Relaxed surfaces of ZnTe4Cd6Sb2 (C2/c)

Miller indices refer to the conventional cell with roughly a = 6.6 Å, b = 6.5 Å, c = 38.5 Å, beta = 90.1°. A slab's termination, or an adsorbate's site, needn't be the most stable one. Unless it was free, the lattice is the bulk crystal's, which may come from another functional.

A (110) slab (36 Cd, 12 Sb, 24 Te and 6 Zn atoms), relaxed in r2SCAN+rVV10:
78
Lattice="4.632 0 0 0.0322 38.5218 0 0 0 26.3924" pbc="T T F"
Sb 3.489 20.995 6.947
Sb 3.473 1.741 6.954
Te 3.498 33.614 7.042
Te 3.483 13.866 7.242
Te 3.504 27.605 7.318
Cd 1.157 0.03 7.416
Te 3.478 8.296 7.41
Cd 1.172 19.755 7.677
Cd 1.182 32.347 7.911
Cd 1.157 3.09 8.039
Cd 1.167 15.178 8.072
Cd 1.188 26.275 8.076
Zn 1.162 9.289 8.257
Cd 3.488 18.951 9.288
Cd 3.494 22.474 9.321
Cd 3.503 35.131 9.396
Cd 3.472 0.417 9.566
Zn 3.503 28.845 9.612
Sb 1.187 36.792 9.559
Cd 3.477 6.767 9.749
Sb 1.172 17.413 9.72
Te 1.187 30.257 9.727
Cd 3.48 12.685 9.77
Te 1.178 24.088 9.759
Te 1.16 5.104 9.92
Te 1.164 11.075 10.13
Sb 3.49 20.915 11.807
Te 3.505 33.597 11.818
Te 3.501 27.417 11.878
Sb 3.473 1.75 12.045
Cd 1.184 25.762 12.049
Cd 1.189 31.973 11.972
Cd 1.189 38.263 11.968
Te 3.482 14.37 12.06
Cd 1.174 19.369 12.106
Cd 1.157 3.406 12.211
Te 3.478 8.221 12.185
Zn 1.162 9.612 12.34
Cd 1.166 16.007 12.264
Cd 3.498 22.496 14.128
Zn 3.502 28.891 14.053
Te 1.186 30.281 14.207
Cd 3.507 35.097 14.181
Cd 3.48 12.74 14.343
Cd 3.49 19.133 14.286
Te 1.182 24.132 14.332
Sb 1.191 36.752 14.347
Cd 3.476 0.239 14.424
Cd 3.475 6.53 14.42
Te 1.163 11.086 14.514
Te 1.159 4.905 14.574
Sb 1.174 17.587 14.586
Te 3.5 27.427 16.262
Te 3.504 33.399 16.473
Te 3.486 14.414 16.634
Cd 1.184 25.817 16.622
Cd 1.187 31.735 16.644
Te 3.478 8.245 16.666
Sb 3.493 21.09 16.672
Sb 3.477 1.71 16.833
Zn 1.162 9.658 16.78
Cd 1.192 38.085 16.826
Cd 1.162 3.371 16.996
Cd 1.171 16.028 17.072
Cd 1.176 19.551 17.104
Zn 3.502 29.213 18.135
Cd 3.476 12.227 18.316
Cd 3.497 23.324 18.32
Cd 3.507 35.412 18.354
Cd 3.482 6.155 18.481
Cd 3.492 18.748 18.715
Te 1.186 30.207 18.983
Cd 3.507 38.472 18.977
Te 1.16 10.898 19.074
Te 1.181 24.636 19.15
Te 1.166 4.889 19.35
Sb 1.176 17.507 19.446
Sb 1.191 36.761 19.439

A (001) slab (24 Cd, 8 Sb, 16 Te and 4 Zn atoms), relaxed in r2SCAN+rVV10:
52
Lattice="6.5507 0 0 0 6.5507 0 0 0 52.9018" pbc="T T F"
Te 1.747 0.114 8.468
Te 4.823 3.19 8.468
Zn 0.01 4.927 8.51
Cd 0.006 1.654 10.157
Cd 3.283 4.931 10.157
Te 1.666 3.271 11.795
Te 4.956 6.531 11.797
Cd 3.325 1.611 13.403
Cd 0.052 4.884 13.431
Sb 1.513 0.16 15.049
Sb 4.776 3.423 15.049
Cd 6.445 1.762 16.624
Cd 3.173 5.041 16.624
Cd 3.42 1.516 17.025
Cd 0.145 4.791 17.004
Sb 1.805 3.13 18.588
Sb 5.089 6.397 18.589
Cd 6.542 1.669 20.219
Cd 3.266 4.944 20.219
Te 1.645 0.015 21.839
Te 4.918 3.289 21.839
Cd 3.315 1.619 23.459
Cd 0.039 4.894 23.455
Te 1.674 3.26 25.079
Te 4.951 6.534 25.08
Zn 0.034 1.625 26.451
Zn 3.309 4.901 26.451
Te 4.944 3.259 27.822
Te 1.67 6.535 27.822
Cd 3.305 1.619 29.447
Cd 0.029 4.894 29.443
Te 4.976 0.013 31.063
Te 1.699 3.291 31.063
Cd 0.077 1.668 32.682
Cd 3.352 4.944 32.682
Sb 4.806 3.121 34.312
Sb 1.538 6.405 34.314
Cd 3.199 1.516 35.898
Cd 6.474 4.791 35.877
Cd 0.17 1.766 36.278
Cd 3.45 5.037 36.278
Sb 5.119 0.147 37.852
Sb 1.83 3.436 37.852
Cd 3.292 1.609 39.47
Cd 0.019 4.886 39.499
Te 4.938 3.256 41.104
Te 1.678 6.546 41.107
Cd 0.061 1.656 42.745
Cd 3.338 4.929 42.745
Zn 3.333 1.651 44.391
Te 1.597 3.39 44.433
Te 5.072 6.466 44.433
